Relaxed structures from a DFT study of these cases:
- RuO4 adsorbed on Mo(110), with half a layer of O in threefold hollows (2×1)
- the reaction RuO4 → RuO3* + O* on Mo(110), with half a layer of O in threefold hollows (2×1)

They can include metastable forms and reference structures, such as a clean host or a free molecule. Learned potentials proposed many of the starting structures, and made any amorphous part.

A slab (Mo64O12Ru), relaxed in r2SCAN+rVV10 with the first 32 atoms held:
77
Lattice="10.8912 0 0 -3.6304 10.2683 0 0 0 25" pbc="T T F"
Mo 0.908 1.284 6
Mo 3.63 1.284 6
Mo 6.353 1.284 6
Mo 9.076 1.284 6
Mo 0 3.851 6
Mo 2.723 3.851 6
Mo 5.446 3.851 6
Mo 8.168 3.851 6
Mo -0.908 6.418 6
Mo 1.815 6.418 6
Mo 4.538 6.418 6
Mo 7.261 6.418 6
Mo -1.815 8.985 6
Mo 0.908 8.985 6
Mo 3.63 8.985 6
Mo 6.353 8.985 6
Mo 0 0 8.223
Mo 2.723 0 8.223
Mo 5.446 0 8.223
Mo 8.168 0 8.223
Mo -0.908 2.567 8.223
Mo 1.815 2.567 8.223
Mo 4.538 2.567 8.223
Mo 7.261 2.567 8.223
Mo -1.815 5.134 8.223
Mo 0.908 5.134 8.223
Mo 3.63 5.134 8.223
Mo 6.353 5.134 8.223
Mo -2.723 7.701 8.223
Mo 0 7.701 8.223
Mo 2.723 7.701 8.223
Mo 5.446 7.701 8.223
Mo 3.6 1.302 10.416
Mo 2.706 3.856 10.408
Mo 1.806 6.434 10.413
Mo 0.884 9.006 10.411
Mo 0.891 1.309 10.476
Mo 6.324 1.287 10.462
Mo 9.054 1.306 10.456
Mo 5.426 3.841 10.462
Mo -0.005 3.866 10.498
Mo 8.16 3.858 10.478
Mo -0.902 6.443 10.458
Mo 4.523 6.417 10.457
Mo 7.247 6.421 10.456
Mo -1.836 9.009 10.494
Mo 3.619 8.985 10.475
Mo 6.342 8.995 10.456
Mo 8.074 0.018 12.648
Mo 5.301 0.107 12.601
Mo 4.449 2.693 12.628
Mo 3.55 5.232 12.595
Mo 0.015 7.68 12.643
Mo 2.628 7.793 12.62
Mo 10.725 0.071 12.692
Mo 1.822 2.531 12.679
Mo 7.246 2.584 12.739
Mo 0.939 5.093 12.672
Mo 6.325 5.166 12.715
Mo 9.034 5.233 12.68
Mo 5.421 7.735 12.721
Mo 8.082 7.709 12.708
Mo -0.922 10.219 12.677
Mo 9.882 2.547 12.763
O 1.333 0.915 13.818
O 6.67 0.893 13.809
O 0.471 3.478 13.84
O -0.322 6.111 13.834
O 4.893 6.098 13.82
O -1.329 8.612 13.828
O 3.974 8.683 13.809
O 5.816 3.505 13.872
O 6.794 8.704 13.875
O 7.728 5.943 14.113
O 8.595 2.728 14.331
Ru 8.496 4.46 15.147
O -1.414 4.721 16.444

A slab (Mo64O12Ru), relaxed in r2SCAN+rVV10 with the first 32 atoms held:
77
Lattice="10.8912 0 0 -3.6304 10.2683 0 0 0 25" pbc="T T F"
Mo 0.908 1.284 6
Mo 3.63 1.284 6
Mo 6.353 1.284 6
Mo 9.076 1.284 6
Mo 0 3.851 6
Mo 2.723 3.851 6
Mo 5.446 3.851 6
Mo 8.168 3.851 6
Mo -0.908 6.418 6
Mo 1.815 6.418 6
Mo 4.538 6.418 6
Mo 7.261 6.418 6
Mo -1.815 8.985 6
Mo 0.908 8.985 6
Mo 3.63 8.985 6
Mo 6.353 8.985 6
Mo 0 0 8.223
Mo 2.723 0 8.223
Mo 5.446 0 8.223
Mo 8.168 0 8.223
Mo -0.908 2.567 8.223
Mo 1.815 2.567 8.223
Mo 4.538 2.567 8.223
Mo 7.261 2.567 8.223
Mo -1.815 5.134 8.223
Mo 0.908 5.134 8.223
Mo 3.63 5.134 8.223
Mo 6.353 5.134 8.223
Mo -2.723 7.701 8.223
Mo 0 7.701 8.223
Mo 2.723 7.701 8.223
Mo 5.446 7.701 8.223
Mo 3.608 1.3 10.44
Mo 9.069 1.299 10.431
Mo 2.701 3.84 10.43
Mo 8.145 3.861 10.428
Mo 1.794 6.437 10.432
Mo 0.885 9.013 10.436
Mo 6.329 9.001 10.432
Mo 0.886 1.283 10.478
Mo 6.348 1.293 10.484
Mo -0.006 3.846 10.458
Mo 5.432 3.856 10.472
Mo -0.927 6.437 10.486
Mo 4.532 6.441 10.456
Mo 7.246 6.431 10.465
Mo -1.841 9.009 10.482
Mo 3.615 9.003 10.483
Mo -0.962 2.738 12.62
Mo 3.533 5.206 12.568
Mo 2.717 0.009 12.697
Mo 5.339 0.082 12.65
Mo 10.792 0.069 12.651
Mo 7.295 2.546 12.677
Mo 4.496 2.633 12.666
Mo 6.356 5.123 12.746
Mo 0.862 5.189 12.679
Mo 9.027 5.175 12.655
Mo -0.066 7.735 12.662
Mo 5.332 7.682 12.665
Mo 2.529 7.753 12.686
Mo 7.937 7.802 12.713
Mo 4.542 10.23 12.69
Mo 1.857 2.595 12.754
O 1.273 0.94 13.821
O 6.77 0.915 13.803
O 5.953 3.463 13.848
O -0.488 6.123 13.822
O 4.008 8.635 13.839
O -1.427 8.672 13.818
O 0.436 3.52 13.853
O 7.732 6.116 13.864
O 3.315 3.65 14.012
O 4.933 5.991 13.97
O 2.34 6.067 14.018
Ru 3.621 5.193 15.342
O 3.703 5.153 16.974

A slab (Mo64O12Ru), relaxed in r2SCAN+rVV10 with the first 32 atoms held:
77
Lattice="10.8912 0 0 -3.6304 10.2683 0 0 0 25" pbc="T T F"
Mo 0.908 1.284 6
Mo 3.63 1.284 6
Mo 6.353 1.284 6
Mo 9.076 1.284 6
Mo 0 3.851 6
Mo 2.723 3.851 6
Mo 5.446 3.851 6
Mo 8.168 3.851 6
Mo -0.908 6.418 6
Mo 1.815 6.418 6
Mo 4.538 6.418 6
Mo 7.261 6.418 6
Mo -1.815 8.985 6
Mo 0.908 8.985 6
Mo 3.63 8.985 6
Mo 6.353 8.985 6
Mo 0 0 8.223
Mo 2.723 0 8.223
Mo 5.446 0 8.223
Mo 8.168 0 8.223
Mo -0.908 2.567 8.223
Mo 1.815 2.567 8.223
Mo 4.538 2.567 8.223
Mo 7.261 2.567 8.223
Mo -1.815 5.134 8.223
Mo 0.908 5.134 8.223
Mo 3.63 5.134 8.223
Mo 6.353 5.134 8.223
Mo -2.723 7.701 8.223
Mo 0 7.701 8.223
Mo 2.723 7.701 8.223
Mo 5.446 7.701 8.223
Mo 3.607 1.312 10.438
Mo 9.056 1.303 10.426
Mo 2.703 3.865 10.436
Mo 8.152 3.869 10.432
Mo 1.804 6.426 10.449
Mo 7.24 6.427 10.449
Mo 0.884 9.001 10.431
Mo 6.337 9.015 10.444
Mo 0.898 1.302 10.487
Mo 6.336 1.299 10.478
Mo 5.435 3.844 10.453
Mo -0.013 3.853 10.463
Mo -0.918 6.419 10.489
Mo 4.517 6.42 10.469
Mo -1.833 9.014 10.487
Mo 3.601 9.008 10.468
Mo 5.305 0.047 12.642
Mo 9.875 2.642 12.623
Mo 4.438 2.726 12.636
Mo 3.617 5.213 12.643
Mo 5.345 7.771 12.648
Mo 8.104 0.036 12.67
Mo 10.714 0.047 12.701
Mo 1.819 2.524 12.7
Mo 7.263 2.583 12.688
Mo 0.949 5.125 12.737
Mo 6.358 5.16 12.682
Mo 9.04 5.209 12.671
Mo -0.073 7.711 12.653
Mo 8.059 7.75 12.671
Mo 2.562 7.805 12.681
Mo -0.938 10.235 12.682
O 1.289 0.917 13.824
O 6.669 0.963 13.792
O 0.403 3.463 13.814
O 5.884 3.507 13.838
O -0.435 6.073 13.837
O 4.009 8.716 13.834
O 2.327 6.133 13.854
O -1.37 8.632 13.856
O 5.112 6.144 13.991
O 7.724 6.074 14.018
O 6.754 8.536 14.043
Ru 6.44 6.978 15.353
O 6.361 7.026 16.975

A slab (Mo64O12Ru), relaxed in r2SCAN+rVV10 with the first 32 atoms held:
77
Lattice="10.8912 0 0 -3.6304 10.2683 0 0 0 25" pbc="T T F"
Mo 0.908 1.284 6
Mo 3.63 1.284 6
Mo 6.353 1.284 6
Mo 9.076 1.284 6
Mo 0 3.851 6
Mo 2.723 3.851 6
Mo 5.446 3.851 6
Mo 8.168 3.851 6
Mo -0.908 6.418 6
Mo 1.815 6.418 6
Mo 4.538 6.418 6
Mo 7.261 6.418 6
Mo -1.815 8.985 6
Mo 0.908 8.985 6
Mo 3.63 8.985 6
Mo 6.353 8.985 6
Mo 0 0 8.223
Mo 2.723 0 8.223
Mo 5.446 0 8.223
Mo 8.168 0 8.223
Mo -0.908 2.567 8.223
Mo 1.815 2.567 8.223
Mo 4.538 2.567 8.223
Mo 7.261 2.567 8.223
Mo -1.815 5.134 8.223
Mo 0.908 5.134 8.223
Mo 3.63 5.134 8.223
Mo 6.353 5.134 8.223
Mo -2.723 7.701 8.223
Mo 0 7.701 8.223
Mo 2.723 7.701 8.223
Mo 5.446 7.701 8.223
Mo 3.621 1.3 10.421
Mo 9.09 1.277 10.399
Mo 5.432 3.861 10.448
Mo 8.173 3.865 10.435
Mo 7.243 6.425 10.422
Mo 0.884 9.013 10.445
Mo 6.352 8.977 10.41
Mo 0.911 1.274 10.473
Mo 6.362 1.301 10.469
Mo 0.011 3.829 10.474
Mo 2.721 3.875 10.476
Mo -0.925 6.444 10.502
Mo 1.82 6.429 10.494
Mo 4.524 6.421 10.514
Mo -1.83 9 10.463
Mo 3.634 9.014 10.461
Mo 10.824 0.031 12.637
Mo 9.945 2.535 12.634
Mo 4.486 2.659 12.592
Mo 9.037 5.092 12.608
Mo 5.442 7.717 12.635
Mo 4.591 10.235 12.641
Mo 2.787 0.02 12.682
Mo 5.349 0.059 12.65
Mo 7.304 2.508 12.657
Mo 1.946 2.592 12.675
Mo 0.82 5.149 12.655
Mo 6.361 5.107 12.689
Mo 0.007 7.739 12.725
Mo 8.048 7.708 12.657
Mo 2.599 7.8 12.709
Mo 3.584 5.291 12.931
O 6.751 0.88 13.77
O 0.523 1.535 13.78
O 5.908 3.423 13.804
O -0.637 4.09 13.807
O 7.826 6.036 13.834
O 4.141 8.708 13.813
O -1.466 8.784 13.803
O 5.12 6.123 13.88
O 2.091 4.216 14.024
O 0.174 6.462 14.216
O 2.729 6.574 14.322
Ru 1.456 5.634 15.443
O 1.365 5.558 17.077

A slab (Mo64O12Ru), relaxed in r2SCAN+rVV10 with the first 32 atoms held:
77
Lattice="10.8912 0 0 -3.6304 10.2683 0 0 0 25" pbc="T T F"
Mo 0.908 1.284 6
Mo 3.63 1.284 6
Mo 6.353 1.284 6
Mo 9.076 1.284 6
Mo 0 3.851 6
Mo 2.723 3.851 6
Mo 5.446 3.851 6
Mo 8.168 3.851 6
Mo -0.908 6.418 6
Mo 1.815 6.418 6
Mo 4.538 6.418 6
Mo 7.261 6.418 6
Mo -1.815 8.985 6
Mo 0.908 8.985 6
Mo 3.63 8.985 6
Mo 6.353 8.985 6
Mo 0 0 8.223
Mo 2.723 0 8.223
Mo 5.446 0 8.223
Mo 8.168 0 8.223
Mo -0.908 2.567 8.223
Mo 1.815 2.567 8.223
Mo 4.538 2.567 8.223
Mo 7.261 2.567 8.223
Mo -1.815 5.134 8.223
Mo 0.908 5.134 8.223
Mo 3.63 5.134 8.223
Mo 6.353 5.134 8.223
Mo -2.723 7.701 8.223
Mo 0 7.701 8.223
Mo 2.723 7.701 8.223
Mo 5.446 7.701 8.223
Mo 3.645 1.252 10.394
Mo 2.721 3.857 10.402
Mo 1.803 6.42 10.408
Mo 0.914 8.962 10.408
Mo 6.345 9.008 10.408
Mo 0.917 1.301 10.457
Mo 6.35 1.26 10.459
Mo 9.079 1.325 10.467
Mo -0.001 3.865 10.505
Mo 5.43 3.866 10.51
Mo 8.179 3.869 10.495
Mo -0.907 6.426 10.478
Mo 4.517 6.433 10.481
Mo 7.239 6.42 10.484
Mo -1.814 8.978 10.478
Mo 3.639 8.985 10.461
Mo 5.404 0.036 12.638
Mo 10.864 0.059 12.577
Mo 1.874 2.48 12.614
Mo 4.478 2.543 12.625
Mo 7.255 2.545 12.611
Mo 0.928 5.087 12.632
Mo 2.651 7.73 12.621
Mo 8.083 7.741 12.65
Mo 8.326 0.098 12.706
Mo 3.534 5.143 12.666
Mo 0.069 7.633 12.663
Mo 5.488 7.843 12.668
Mo -0.814 10.176 12.669
Mo 8.923 5.148 12.804
Mo 6.203 5.208 12.816
Mo -0.885 2.632 12.936
O 3.863 8.874 13.744
O 1.371 0.845 13.767
O 5.789 1.584 13.804
O 4.705 4.037 13.849
O -0.431 6.043 13.791
O 4.898 6.371 13.796
O -1.381 8.569 13.786
O 0.66 3.492 13.86
O 7.495 4.147 13.908
O 8.486 1.738 13.995
Ru 8.97 3.316 15.396
O 8.844 4.907 15.908
O 9.884 2.133 16.143

A slab (Mo64O12Ru), relaxed in r2SCAN+rVV10 with the first 32 atoms held:
77
Lattice="10.8912 0 0 -3.6304 10.2683 0 0 0 25" pbc="T T F"
Mo 0.908 1.284 6
Mo 3.63 1.284 6
Mo 6.353 1.284 6
Mo 9.076 1.284 6
Mo 0 3.851 6
Mo 2.723 3.851 6
Mo 5.446 3.851 6
Mo 8.168 3.851 6
Mo -0.908 6.418 6
Mo 1.815 6.418 6
Mo 4.538 6.418 6
Mo 7.261 6.418 6
Mo -1.815 8.985 6
Mo 0.908 8.985 6
Mo 3.63 8.985 6
Mo 6.353 8.985 6
Mo 0 0 8.223
Mo 2.723 0 8.223
Mo 5.446 0 8.223
Mo 8.168 0 8.223
Mo -0.908 2.567 8.223
Mo 1.815 2.567 8.223
Mo 4.538 2.567 8.223
Mo 7.261 2.567 8.223
Mo -1.815 5.134 8.223
Mo 0.908 5.134 8.223
Mo 3.63 5.134 8.223
Mo 6.353 5.134 8.223
Mo -2.723 7.701 8.223
Mo 0 7.701 8.223
Mo 2.723 7.701 8.223
Mo 5.446 7.701 8.223
Mo 9.036 1.281 10.391
Mo 8.145 3.846 10.381
Mo 7.259 6.435 10.407
Mo 0.904 8.991 10.43
Mo 6.336 9.009 10.385
Mo 0.893 1.286 10.458
Mo 3.599 1.312 10.46
Mo 6.326 1.299 10.478
Mo -0.015 3.845 10.47
Mo 2.701 3.877 10.547
Mo 5.427 3.877 10.514
Mo -0.885 6.407 10.47
Mo 1.814 6.396 10.476
Mo 4.549 6.437 10.471
Mo -1.809 8.986 10.468
Mo 3.613 8.989 10.473
Mo 5.333 0.097 12.625
Mo 10.782 0.081 12.571
Mo 9.859 2.619 12.56
Mo 8.995 5.161 12.578
Mo 2.66 7.746 12.649
Mo 5.515 7.745 12.602
Mo 8.096 7.803 12.575
Mo 7.256 2.534 12.666
Mo 6.442 5.107 12.656
Mo 0.041 7.656 12.693
Mo -0.917 10.213 12.666
Mo 4.545 10.252 12.669
Mo 1.807 2.521 12.786
Mo 4.45 2.552 12.777
Mo 3.614 5.262 12.873
Mo 0.982 5.101 13.035
O 1.253 0.789 13.799
O 6.746 0.911 13.807
O 5.923 3.517 13.829
O -0.693 6.12 13.777
O 5.362 6.272 13.823
O -1.389 8.612 13.778
O 4.053 8.628 13.777
O 0.198 3.282 13.865
O 3.12 2.537 14.352
O 3.748 5.014 14.757
O 1.251 5.165 14.973
Ru 2.49 3.945 15.554
O 2.625 3.488 17.144

A slab (Mo64O8), relaxed in r2SCAN+rVV10 with the first 32 atoms held:
72
Lattice="10.8912 0 0 -3.6304 10.2683 0 0 0 25" pbc="T T F"
Mo 0.908 1.284 6
Mo 3.63 1.284 6
Mo 6.353 1.284 6
Mo 9.076 1.284 6
Mo 0 3.851 6
Mo 2.723 3.851 6
Mo 5.446 3.851 6
Mo 8.168 3.851 6
Mo -0.908 6.418 6
Mo 1.815 6.418 6
Mo 4.538 6.418 6
Mo 7.261 6.418 6
Mo -1.815 8.985 6
Mo 0.908 8.985 6
Mo 3.63 8.985 6
Mo 6.353 8.985 6
Mo 0 0 8.223
Mo 2.723 0 8.223
Mo 5.446 0 8.223
Mo 8.168 0 8.223
Mo -0.908 2.567 8.223
Mo 1.815 2.567 8.223
Mo 4.538 2.567 8.223
Mo 7.261 2.567 8.223
Mo -1.815 5.134 8.223
Mo 0.908 5.134 8.223
Mo 3.63 5.134 8.223
Mo 6.353 5.134 8.223
Mo -2.723 7.701 8.223
Mo 0 7.701 8.223
Mo 2.723 7.701 8.223
Mo 5.446 7.701 8.223
Mo 3.608 1.284 10.416
Mo 9.054 1.311 10.447
Mo 5.434 3.849 10.447
Mo 2.716 3.855 10.438
Mo 8.134 3.871 10.445
Mo 1.799 6.43 10.418
Mo 7.254 6.43 10.446
Mo 0.897 8.995 10.445
Mo 6.33 9.001 10.441
Mo 0.898 1.289 10.489
Mo 6.343 1.295 10.484
Mo -0.002 3.857 10.477
Mo -0.913 6.433 10.502
Mo 4.526 6.416 10.473
Mo -1.828 8.999 10.478
Mo 3.612 8.998 10.476
Mo 3.539 5.195 12.54
Mo 5.323 0.089 12.634
Mo 10.807 0.061 12.643
Mo 4.432 2.613 12.627
Mo 9.875 2.695 12.64
Mo 5.396 7.74 12.573
Mo 8.174 0.043 12.69
Mo 1.848 2.507 12.696
Mo 7.253 2.588 12.698
Mo 0.927 5.095 12.678
Mo 6.347 5.194 12.73
Mo 9.008 5.165 12.656
Mo 0.024 7.657 12.689
Mo 2.673 7.705 12.662
Mo 8.012 7.818 12.692
Mo -0.888 10.219 12.696
O 1.292 0.895 13.823
O 6.732 0.96 13.809
O 0.434 3.455 13.811
O 5.735 3.602 13.802
O -0.438 6.015 13.816
O -1.353 8.615 13.834
O 4.059 8.658 13.791
O 7.71 6.15 13.859

A slab (Mo64O12Ru), relaxed in r2SCAN+rVV10 with the first 32 atoms held:
77
Lattice="10.8912 0 0 -3.6304 10.2683 0 0 0 25" pbc="T T F"
Mo 0.908 1.284 6
Mo 3.63 1.284 6
Mo 6.353 1.284 6
Mo 9.076 1.284 6
Mo 0 3.851 6
Mo 2.723 3.851 6
Mo 5.446 3.851 6
Mo 8.168 3.851 6
Mo -0.908 6.418 6
Mo 1.815 6.418 6
Mo 4.538 6.418 6
Mo 7.261 6.418 6
Mo -1.815 8.985 6
Mo 0.908 8.985 6
Mo 3.63 8.985 6
Mo 6.353 8.985 6
Mo 0 0 8.223
Mo 2.723 0 8.223
Mo 5.446 0 8.223
Mo 8.168 0 8.223
Mo -0.908 2.567 8.223
Mo 1.815 2.567 8.223
Mo 4.538 2.567 8.223
Mo 7.261 2.567 8.223
Mo -1.815 5.134 8.223
Mo 0.908 5.134 8.223
Mo 3.63 5.134 8.223
Mo 6.353 5.134 8.223
Mo -2.723 7.701 8.223
Mo 0 7.701 8.223
Mo 2.723 7.701 8.223
Mo 5.446 7.701 8.223
Mo 3.617 1.311 10.444
Mo 9.063 1.318 10.437
Mo 8.157 3.863 10.429
Mo 0.883 9.011 10.415
Mo 6.323 9 10.419
Mo 0.884 1.279 10.453
Mo 6.336 1.314 10.486
Mo 0.003 3.844 10.471
Mo 2.715 3.852 10.468
Mo 5.441 3.866 10.473
Mo -0.923 6.43 10.477
Mo 1.815 6.419 10.458
Mo 4.532 6.437 10.475
Mo 7.257 6.431 10.456
Mo -1.833 8.999 10.466
Mo 3.613 9.02 10.46
Mo 10.76 0.043 12.603
Mo 5.329 0.054 12.641
Mo 9.921 2.724 12.649
Mo -0.07 7.705 12.635
Mo 5.366 7.717 12.646
Mo 1.821 2.493 12.685
Mo 7.285 2.567 12.694
Mo 4.469 2.653 12.741
Mo 6.371 5.138 12.721
Mo -1.812 5.156 12.659
Mo 3.604 5.206 12.718
Mo 2.533 7.844 12.663
Mo 7.963 7.772 12.695
Mo -0.951 10.199 12.652
Mo 4.524 10.26 12.681
Mo 0.966 5.145 12.766
O 1.231 0.826 13.783
O 6.704 0.926 13.796
O -0.439 6.099 13.833
O 7.769 6.111 13.848
O -1.421 8.626 13.812
O 4.029 8.68 13.815
O 5.955 3.49 13.878
O 5.025 6.134 13.852
O 2.328 6.301 13.905
O 0.545 3.45 14
O 3.145 2.647 14.274
Ru 2.269 4.258 14.923
O 2.68 4.964 16.361
